Relaxed structures from a DFT study of an O vacancy near the interface of amorphous HfO2 on amorphous InGa3Zn2O8

They can include metastable forms and reference structures, such as a clean host or a free molecule. Learned potentials proposed many of the starting structures, and made any amorphous part.

A periodic cell (Ga60Hf80In20O319Zn40, charge +1, net moment 1 μB), relaxed in HSE06:
519
Lattice="11 11 0 -11 11 0 0 0 25.96" pbc="T T T"
O -4.739 8.416 0.006
O 6.274 8.397 0.033
Ga 0.818 4.826 0.182
Ga 0.86 15.869 0.182
O 0.618 1.333 0.396
O 0.623 12.341 0.381
O 4.402 5.845 0.646
Ga -9.199 9.358 0.573
Ga 1.781 9.361 0.551
O 4.28 11.011 0.645
O -6.684 10.996 0.677
O 4.489 16.75 0.718
O 0.487 8.074 0.845
O 0.539 19.038 0.795
O -0.745 5.832 0.935
O -7.557 8.462 0.919
O 3.433 8.508 0.88
O -0.747 16.853 0.95
Zn -6.199 12.908 1.042
Zn 4.749 12.911 0.981
In -1.273 2.435 1.098
In -1.265 13.429 1.104
O -3.271 9.948 1.307
O 7.678 9.997 1.314
O 1.802 5.491 1.656
O -3.825 5.857 1.685
Zn -3.703 11.813 1.721
Zn 7.262 11.879 1.711
O 1.823 16.509 1.667
Zn 7.042 7.949 1.81
Zn -3.924 7.968 1.771
In -1.208 9.799 1.84
In 9.742 9.835 1.842
O -3.871 16.791 1.813
O -10.007 10.36 1.942
O 1.033 10.369 1.95
Ga -6.501 9.759 2.093
Ga 4.483 9.791 2.079
Ga -9.606 12.291 2.142
Ga 1.394 12.288 2.136
O 6.211 13.639 2.125
Zn 5.69 15.596 2.062
O -7.853 13.028 2.185
O 3.144 13.025 2.179
O -4.703 13.489 2.237
Ga 0.52 6.768 2.263
Ga 0.506 17.77 2.258
O -2.008 18.804 2.324
O 0.572 3.025 2.388
In 3.486 6.753 2.378
O -1.985 7.773 2.352
O 0.591 14.016 2.39
O -2.098 3.74 2.544
Ga -2.114 5.63 2.521
O -1.646 11.856 2.509
O 9.317 11.879 2.479
Ga -2.099 16.61 2.549
In 3.454 17.765 2.465
O -2.075 14.72 2.568
Zn 2.606 3.844 2.688
Zn 2.609 14.84 2.692
Zn -5.043 15.402 2.688
O -5.78 8.057 2.861
O 5.198 8.09 2.851
O -5.236 10.98 3.015
O 5.755 11.075 2.993
O 1.75 7.84 3.123
O 1.702 18.855 3.138
O 4.2 4.926 3.369
O -7.692 10.164 3.442
O 4.22 15.902 3.359
O -0.414 5.808 3.545
O 3.339 10.177 3.471
O -0.397 16.785 3.539
Zn 7.538 13.909 3.606
Ga 1.527 9.638 3.729
Ga -9.514 9.659 3.719
Zn -6.948 11.982 3.691
Zn 4.039 12.023 3.704
Zn -3.218 13.692 3.739
Ga 0.138 4.074 3.877
Ga 0.152 15.056 3.878
O -0.698 9.623 3.986
O -0.728 20.659 3.975
O -9.839 11.76 4.073
O 1.179 11.75 4.086
O -2.823 6.042 4.29
O -2.773 17.082 4.314
In -1.932 7.932 4.5
Ga -4.243 10.637 4.49
Ga 6.726 10.67 4.479
In -0.884 11.749 4.545
In 10.079 11.807 4.51
In -1.983 19 4.487
O 1.872 4.284 4.552
O 1.888 15.253 4.561
Ga -5.525 7.865 4.699
Ga 5.399 7.889 4.709
O -3.878 8.875 4.693
O 7.059 8.9 4.666
O -4.483 14.742 4.792
O 3.481 6.935 4.895
O -2.97 11.993 4.949
O 3.463 17.876 4.867
O -0.76 2.969 5.039
O 8.028 11.953 4.964
O -0.793 13.96 5.02
Ga 3.411 5.096 5.146
O 6.613 14.565 5.104
Ga 3.452 16.034 5.152
O -7.301 12.95 5.254
O 3.699 12.963 5.287
Ga -3.773 5.19 5.566
O 1.602 9.306 5.59
Ga -3.762 16.229 5.557
O 1.611 20.31 5.57
O -5.09 6.439 5.727
O 5.921 6.474 5.721
O -5.097 11.232 5.994
O 5.884 11.244 6.01
In -9.08 12.249 6.009
In 1.915 12.248 6.017
Ga 2.757 8.045 6.148
Zn -5.914 13.968 6.056
Ga 2.769 19.033 6.086
Zn 5.088 13.89 6.187
O -6.421 8.697 6.286
O 4.566 8.718 6.353
O -1.275 18.927 6.433
O -1.248 7.891 6.457
O -0.186 0.335 6.557
O -0.18 11.349 6.604
Zn 0.002 9.346 6.71
Zn 0.019 20.332 6.675
Ga -0.535 3.392 6.807
O 4.063 4.553 6.791
Ga -3.54 12.11 6.814
Ga 7.471 12.1 6.786
Ga -0.55 14.415 6.788
O 4.087 15.528 6.826
Ga -6.25 10.364 7.09
Ga 4.751 10.392 7.141
O -3.001 16.145 7.243
O -0.403 16.175 7.22
O 1.07 2.63 7.32
O -0.42 5.134 7.296
O -3.016 5.178 7.271
O 1.076 13.68 7.276
Zn -5.302 7.283 7.403
Zn 5.665 7.271 7.411
O -7.956 11.004 7.376
O 3.041 11.03 7.399
O -4.673 13.419 7.435
O -1.882 2.322 7.6
Ga -1.835 6.595 7.619
O -1.894 13.341 7.552
O 6.35 13.324 7.597
Ga -1.831 17.587 7.558
O 2.056 7.417 7.72
O -2.646 10.74 7.746
O 2.081 18.468 7.693
O 8.328 10.768 7.821
O -3.566 7.641 8.25
O 7.424 7.637 8.224
Ga 9.95 11.641 8.219
Zn 0.974 16.925 8.217
Zn 0.962 5.87 8.304
Ga -1.115 11.712 8.26
O -5.215 10.318 8.581
O 5.79 10.391 8.645
In -3.282 3.611 8.694
Ga 4.247 4.695 8.714
O 0.438 9.802 8.671
Ga 4.271 15.701 8.742
O 0.424 20.838 8.656
Ga -3.505 9.429 8.844
In -3.296 14.582 8.765
O -6.405 6.703 8.877
O 4.565 6.692 8.89
Ga 7.474 9.403 8.854
Ga -8.779 10.363 8.898
Ga 2.213 10.354 8.904
Zn 1.88 13.651 8.939
Zn 1.801 2.681 9.022
Zn -5.527 12.588 9.087
O -7.202 13.902 9.116
O -0.753 17.922 9.146
O -0.76 6.864 9.213
Zn 5.494 12.575 9.228
O 3.838 13.905 9.156
Ga 2.874 7.402 9.444
O -4.973 15.666 9.446
Ga 2.895 18.428 9.419
O 2.44 16.507 9.549
O 2.423 5.468 9.622
O -7.533 9.207 9.611
O 3.468 9.194 9.58
O 6.054 15.672 9.551
O -3.696 12.757 9.708
Ga -0.241 8.66 9.982
O -9.018 11.796 9.974
O 1.938 11.8 9.957
Ga -0.244 19.698 9.99
In 6.392 6.622 10.135
O -1.996 9.289 10.081
O 8.98 9.307 10.123
O 9.952 12.001 10.06
O -1.084 12.104 10.109
O 7.201 13.078 10.133
In -4.625 6.677 10.173
O -1.898 15.112 10.281
O -2.085 4.15 10.456
O 6.465 8.817 10.483
O -4.504 8.876 10.511
O 1.365 7.829 10.605
Ga -6.079 9.92 10.635
Ga 4.904 9.894 10.643
Ga -1.385 16.855 10.575
O 1.364 18.842 10.59
Ga -1.395 5.854 10.692
O -6.112 11.736 10.701
O 1.293 14.2 10.694
O 1.242 3.165 10.799
O 4.818 11.718 10.801
Ga 8.346 11.947 11.02
Zn 0.479 11.395 11.128
Ga -2.803 12.084 11.075
O -2.804 6.851 11.18
Zn -10.457 11.465 11.175
In -7.608 13.031 11.15
In 3.292 13.017 11.209
O -2.793 17.802 11.152
Ga 1.947 15.897 11.324
Ga 1.958 4.829 11.453
Zn 7.338 14.497 11.608
O 0.061 16.356 11.591
O 3.677 4.015 11.748
O 0.023 5.307 11.703
Ga -2.958 8.799 11.662
Ga 7.992 8.794 11.662
In -0.575 14.16 11.714
O 3.569 15.027 11.736
O 0.107 20.618 11.845
O 5.277 6.598 11.899
O -5.883 6.681 11.851
O 0.099 9.593 11.856
In -0.622 3.136 12.055
O 7.728 10.692 12.207
O -2.946 10.675 12.261
O 4.544 9.335 12.351
O -6.371 9.484 12.397
Ga 1.144 8.059 12.485
O 8.451 13.095 12.519
Ga -5.975 15.944 12.503
Ga 4.796 16.06 12.522
Ga 1.14 19.043 12.477
O -3.328 13.106 12.584
O -0.205 12.341 12.748
O 2.142 6.338 12.808
O 2.112 17.296 12.79
O 0.127 1.311 12.901
O 2.68 11.893 12.857
O -8.063 12.047 12.909
Zn -3.47 14.962 13.018
O 6.293 15.135 13.01
Zn -5.296 8.075 13.161
Zn 5.744 8.061 13.18
O 1.35 3.773 13.347
O 7.653 8.235 13.348
O 1.127 14.638 13.331
O -0.388 7.41 13.402
O -3.386 8.256 13.354
Zn -0.827 10.445 13.35
Zn 10.342 10.434 13.435
O -0.382 18.39 13.382
O -1.531 15.196 13.475
Zn 3.456 10.22 13.553
Zn -7.574 10.254 13.57
Hf 0.178 16.453 13.741
O -1.232 4.181 13.83
Hf 0.279 5.535 13.873
O 2.138 8.601 14.037
O 2.158 19.605 14.012
Hf 1.751 2.034 14.118
Hf -3.647 11.713 14.121
Hf 7.428 11.823 14.091
Hf 1.436 12.844 14.084
O 4.396 5.218 14.274
O 4.28 16.198 14.361
Zn -2.028 7.533 14.516
Zn -2.032 18.51 14.54
Hf 3.218 6.901 14.651
O 8.871 10.682 14.741
O 5.718 13.039 14.727
Hf 3.136 17.869 14.677
O -2.113 10.584 14.8
O -6.075 7.826 14.941
O 4.947 7.918 14.95
O -5.37 12.818 14.874
O -3.938 15.369 14.931
O 0.507 10.809 14.994
Hf 5.735 15.025 15.062
O 0.337 21.531 15.092
O -4.876 10.406 15.255
O 6.105 10.62 15.262
O -2.523 13.009 15.282
O 8.54 13.14 15.344
O 1.56 16.656 15.271
O 1.696 5.708 15.358
O -7.946 10.781 15.419
Hf -5.866 14.697 15.358
O -1.055 16.798 15.439
O 3.304 10.561 15.461
O 2.922 13.375 15.464
O -7.853 13.883 15.49
O -3.683 5.066 15.64
O -0.887 5.948 15.626
O 0.315 13.191 15.746
Hf -2.072 14.989 15.687
O 0.659 1.938 15.821
Hf -1.867 4.114 15.803
Hf 1.589 9.446 16.084
Hf -1.085 11.785 16.101
Hf 9.98 11.796 16.105
Hf 4.56 11.98 16.086
Hf 1.538 20.404 16.144
O -2.966 7.846 16.173
O -3.081 18.825 16.165
Hf -6.278 11.492 16.321
Hf -4.805 8.652 16.389
Hf 6.142 8.863 16.415
O 2.719 7.683 16.57
O 2.671 18.637 16.563
O 0.001 8.134 16.726
O -0.098 19.004 16.678
O -0.026 4.019 16.994
O 5.387 14.934 17.047
O -0.175 15.089 17.024
Hf 0.536 17.084 16.97
Hf 0.689 6.219 17.072
Hf 1.746 13.951 17.113
Hf 1.87 2.983 17.191
O -5.624 15.071 17.24
O -6.226 9.732 17.51
O 10.076 10.334 17.518
O -2.77 15.439 17.475
O -5.513 7.145 17.611
O 5.438 7.176 17.574
O -1.001 10.392 17.558
O 5.873 12.173 17.607
O -2.54 4.217 17.729
O -4.949 12.184 17.704
Hf -1.904 19.48 17.743
Hf -1.888 8.485 17.806
O 2.133 10.124 17.823
O -7.453 12.777 17.828
O -1.411 1.768 17.899
Hf -4.136 5.539 17.855
O 4.911 9.674 17.919
O 7.454 9.692 17.876
O -8.869 10.061 17.886
O -1.56 12.896 17.858
O 3.422 12.887 17.873
O 2.06 15.825 17.929
O 2.172 4.831 18.013
O -3.628 9.575 18.003
Hf -4.283 16.688 18.097
Hf -7.37 8.059 18.41
Hf 3.639 8.065 18.437
O 0.955 12.725 18.518
O 1.136 1.813 18.646
O -2.775 6.79 18.702
Hf 5.219 13.795 18.802
O -2.854 17.919 18.783
Hf -0.911 3.586 18.898
O -0.253 5.708 18.875
Hf -5.743 13.766 18.911
Hf -1.025 14.699 18.871
O -0.33 16.805 18.861
O 1.63 7.493 18.969
O 1.655 18.557 19.03
Hf 6.355 10.909 19.212
Hf -0.883 11.523 19.233
Hf -4.454 10.992 19.332
Hf 10.032 11.345 19.288
Hf -8.319 11.479 19.318
Hf 2.621 11.478 19.303
O 6.115 15.663 19.467
O -0.887 8.359 19.575
O -4.965 15.727 19.634
O 3.786 17.363 19.592
O -0.907 19.451 19.555
O 3.814 6.445 19.71
O 6.862 13.04 19.786
Hf 1.763 5.61 19.924
O -4.062 13.108 19.884
Hf 1.737 16.647 19.866
O -7.576 9.406 20.024
O -6.334 11.914 19.973
O 4.562 11.917 19.97
O 3.204 9.415 20.07
O 0.757 10.751 20.141
O 8.303 10.771 20.119
O -2.29 15.575 20.134
O -10.213 10.756 20.166
O -2.554 10.824 20.151
O 0.638 14.929 20.239
O 0.73 3.881 20.334
O -2.123 4.453 20.275
O -1.092 2.016 20.447
Hf -1.549 6.444 20.449
O 4.15 14.437 20.425
Hf 0.93 8.749 20.526
O -1.178 13.155 20.467
O -6.857 14.401 20.492
Hf -1.578 17.515 20.464
Hf 0.898 19.76 20.532
O 6.092 9.738 20.947
O -4.794 9.777 20.962
O 2.283 12.654 21.096
O -8.604 12.527 21.159
Hf 7.501 14.285 21.242
Hf 4.677 16.32 21.183
Hf 4.674 5.31 21.293
O 0.391 6.749 21.259
O -2.922 7.667 21.332
O 0.366 17.792 21.264
Hf -3.403 14.318 21.366
O -2.957 18.69 21.375
Hf 0.593 2.242 21.503
Hf 0.507 13.375 21.56
O 2.6 16.602 21.702
O 2.611 5.546 21.758
Hf -2.83 9.604 21.831
Hf 8.042 9.632 21.834
Hf 4.313 9.043 21.867
Hf -6.594 9.068 21.861
O -0.784 20.501 21.919
O -4.421 4.926 21.987
O -5.735 7.191 21.965
O -0.673 9.447 21.957
Hf 4.137 13.013 21.993
O 5.26 7.181 22.052
O 2.257 8.402 22.128
Hf -6.803 13.014 22.086
O -4.413 15.904 22.096
O 2.281 19.448 22.096
O -1.908 16.64 22.414
O -1.903 5.696 22.491
O 4.146 10.971 22.498
O -4.783 13.172 22.541
O 6.148 13.161 22.486
O -6.731 10.97 22.551
O -2.378 2.797 22.872
Hf -3.784 6.686 22.948
O 4.176 14.991 22.884
O -2.325 13.851 23.001
O -6.794 14.975 22.97
Hf -3.782 17.666 22.989
O 0.459 3.415 23.112
Hf 1.596 6.736 23.083
O 0.443 14.535 23.145
Hf 1.621 17.784 23.065
O 0.425 0.905 23.235
O 0.402 11.974 23.224
O -3.833 8.732 23.458
O 7.192 8.694 23.536
O -2.282 10.723 23.498
O 8.631 10.762 23.501
Hf -0.389 21.154 23.736
Hf -1.346 4.302 23.807
Hf -0.282 10.149 23.772
O 0.289 19.215 23.94
O 0.346 8.185 23.992
O -6.741 8.917 24.01
O 4.24 8.962 23.993
O -7.84 12.691 24.036
O 3.127 12.728 24.006
Hf -1.406 15.44 23.955
O 3.1 6.376 24.351
Hf 7.064 13.215 24.375
O 3.089 17.375 24.381
O 0.27 5.76 24.494
O -5.231 5.979 24.457
O 5.802 5.979 24.504
Hf 3.893 10.883 24.548
Hf -3.918 13.214 24.459
O 0.301 16.817 24.518
Hf -7.063 10.845 24.589
Hf 1.261 2.151 24.675
O -2.582 6.7 24.741
O -4.903 11.312 24.706
O 6.039 11.32 24.655
Hf 1.234 13.209 24.669
O -2.495 17.454 24.722
Hf 4.12 15.501 24.773
Hf 4.112 4.516 24.873
O 1.873 10.301 24.944
O -2.992 3.957 24.983
O -9.056 10.302 24.989
Hf -3.48 9.949 25.139
O -2.995 14.915 25.149
Hf 7.462 9.977 25.171
Hf 4.62 7.485 25.333
Hf -0.824 7.344 25.394
Hf -6.378 7.465 25.366
O -5.602 14.016 25.449
O 5.396 14.02 25.382
Hf -0.827 18.372 25.404
O -0.362 3.468 25.509
O 2.292 3.814 25.471
O -1.371 9.419 25.51
O -0.337 14.512 25.547
O 2.314 14.839 25.465
O -1.429 20.406 25.51
Zn -3.778 5.505 25.78
O -2.771 12.278 25.892
O 8.171 12.32 25.873
Zn -3.883 16.436 25.907
